Relaxed surfaces of ZrTi2Ga4 (I4/mmm)

Miller indices refer to the conventional cell with roughly a = 6.5 Å, c = 5.4 Å. A slab's termination, or an adsorbate's site, needn't be the most stable one. Unless it was free, the lattice is the bulk crystal's, which may come from another functional.

A (110) slab (8 Ga, 4 Ti and 2 Zr atoms), relaxed in r2SCAN with the first 7 atoms held:
14
Lattice="5.3549 0 0 -2.5932 4.6851 0 0 0 22.4276" pbc="T T F"
Zr 0 0 10.315
Ga 2.93 1.429 10.315
Ga -0.169 3.256 10.315
Ga 1.381 2.343 12.113
Ti 2.677 0 12.621
Ti -1.297 2.343 12.621
Ga 0 0 13.129
Ga 0 0 7.453
Ti 2.677 0 8.031
Ti -1.297 2.343 8.031
Ga 1.381 2.343 8.395
Zr 1.381 2.343 14.795
Ga 3.906 0.854 15.005
Ga -1.145 3.831 15.005

A (110) slab (8 Ga, 4 Ti and 2 Zr atoms), relaxed in r2SCAN with the first 7 atoms held:
14
Lattice="5.3549 0 0 -2.5932 4.6851 0 0 0 22.4276" pbc="T T F"
Ga 0 0 6.203
Ti 2.677 0 6.781
Ti -1.297 2.343 6.781
Ga 1.381 2.343 7.145
Zr 0 0 9.065
Ga 2.93 1.429 9.065
Ga -0.169 3.256 9.065
Ga 1.381 2.343 10.783
Ti 2.677 0 11.43
Ti -1.297 2.343 11.43
Ga 0 0 11.86
Zr 1.381 2.343 13.502
Ga 3.949 0.829 13.781
Ga -1.187 3.856 13.781

A (110) slab with F added as an adsorbate (1 F, 24 Ga, 12 Ti and 6 Zr atoms), relaxed in r2SCAN with the first 21 atoms held:
43
Lattice="-7.9481 4.6851 0 -0.1684 -9.3702 0 0 0 22.4276" pbc="T T F"
Ga -1.313 -5.539 6.173
Ga -4.21 -3.831 6.173
Ga -3.906 -0.854 6.173
Ga -6.803 0.854 6.173
Ga -1.448 0.854 6.173
Ga -6.5 3.831 6.173
Zr -6.736 -2.343 6.382
Zr -1.381 -2.343 6.382
Zr -3.974 2.343 6.382
Ga -2.762 -4.685 8.049
Ga -5.355 0 8.049
Ga 0 0 8.049
Ti -1.465 -7.028 8.557
Ti -5.439 -4.685 8.557
Ti -0.084 -4.685 8.557
Ti -4.058 -2.343 8.557
Ti -2.677 0 8.557
Ti -6.652 2.343 8.557
Ga -6.736 -2.343 9.065
Ga -1.381 -2.343 9.065
Ga -3.974 2.343 9.065
Zr -8.108 -4.679 10.835
Zr -2.753 -4.689 10.804
Ga -5.181 -3.259 10.83
Zr -5.355 -0.01 10.835
Ga -2.581 -7.895 10.895
Ga -0.356 -6.104 10.875
Ga -2.906 -1.422 10.872
Ga -7.814 1.397 10.895
Ga -5.518 3.231 10.872
Ga -6.714 -2.355 12.653
Ga -4.136 -6.992 12.868
Ga -1.409 -2.365 12.868
Ti -5.529 -4.661 13.116
Ti -4.123 -2.277 13.117
Ti -2.67 0.017 13.156
Ti -6.663 2.327 13.156
Ti -1.416 -6.968 13.266
Ti -0.114 -4.757 13.266
Ga -2.946 -4.578 13.55
Ga -0.037 -0.052 13.695
Ga -5.328 0.056 13.695
F -0.654 -5.926 14.787

A (110) slab with F added as an adsorbate (1 F, 24 Ga, 12 Ti and 6 Zr atoms), relaxed in r2SCAN with the first 21 atoms held:
43
Lattice="-7.9481 4.6851 0 -0.1684 -9.3702 0 0 0 22.4276" pbc="T T F"
Ga -2.762 -4.685 6.203
Ga -5.355 0 6.203
Ga 0 0 6.203
Ti -1.465 -7.028 6.781
Ti -5.439 -4.685 6.781
Ti -0.084 -4.685 6.781
Ti -4.058 -2.343 6.781
Ti -2.677 0 6.781
Ti -6.652 2.343 6.781
Ga -6.736 -2.343 7.145
Ga -1.381 -2.343 7.145
Ga -3.974 2.343 7.145
Ga -0.337 -6.114 9.065
Zr -2.762 -4.685 9.065
Ga -5.186 -3.256 9.065
Ga -2.93 -1.429 9.065
Zr -5.355 0 9.065
Zr 0 0 9.065
Ga -7.78 1.429 9.065
Ga -2.425 1.429 9.065
Ga -5.523 3.256 9.065
Ga -6.742 -2.353 10.782
Ga -1.375 -2.333 10.783
Ga -3.974 2.343 10.814
Ti -0.084 -4.685 11.36
Ti -4.059 -2.342 11.36
Ti -1.463 -7.019 11.476
Ti -5.433 -4.679 11.476
Ti -2.684 -0.006 11.476
Ti -6.654 2.335 11.475
Ga 0 0 11.779
Ga -2.759 -4.68 11.896
Ga -5.358 -0.005 11.893
Zr -6.746 -2.359 13.51
Zr -1.373 -2.328 13.513
Zr -3.979 2.335 13.665
Ga -1.474 -8.599 13.775
Ga -6.81 -5.453 13.775
Ga -1.253 -5.405 13.776
Ga -4.124 -3.714 13.776
Ga -3.996 -0.968 13.776
Ga -6.861 0.721 13.776
F -4.137 -7.019 15.582
